Relaxed surfaces of Nb2BSe (P63/mmc)

Miller indices refer to the conventional cell with roughly a = 3.4 Å, c = 11.8 Å. A slab's termination, or an adsorbate's site, needn't be the most stable one. Unless it was free, the lattice is the bulk crystal's, which may come from another functional.

A (0001) slab (4 B, 8 Nb and 4 Se atoms), relaxed in PBEsol:
16
Lattice="3.3884 0 0 0 5.869 0 0 0 26.6708" pbc="T T F"
Se 1.694 0.937 7.442
Nb 0 1.904 9.186
Nb 1.694 4.947 9.249
B 0 0.008 10.346
B 1.694 2.945 10.342
Nb 1.694 0.994 11.545
Nb 0 3.906 11.519
Se 0 1.967 13.32
Se 1.694 4.901 13.35
Nb 0 3.928 15.126
Nb 1.694 0.971 15.152
B 0 0.01 16.329
B 1.694 2.942 16.325
Nb 0 2.012 17.422
Nb 1.694 4.838 17.484
Se 0 3.872 19.228

A (0001) slab (2 B, 4 Nb and 2 Se atoms), relaxed in PBEsol with the first 3 atoms held:
8
Lattice="3.3884 0 0 -1.6942 2.9345 0 0 0 24.8396" pbc="T T F"
B 0 0 10.363
Nb 1.694 0.978 11.504
Se 0 1.956 13.335
Se 1.694 0.978 7.402
Nb 0 1.956 9.134
Nb 1.694 0.978 15.111
B 0 0 16.333
Nb 0 1.956 17.401
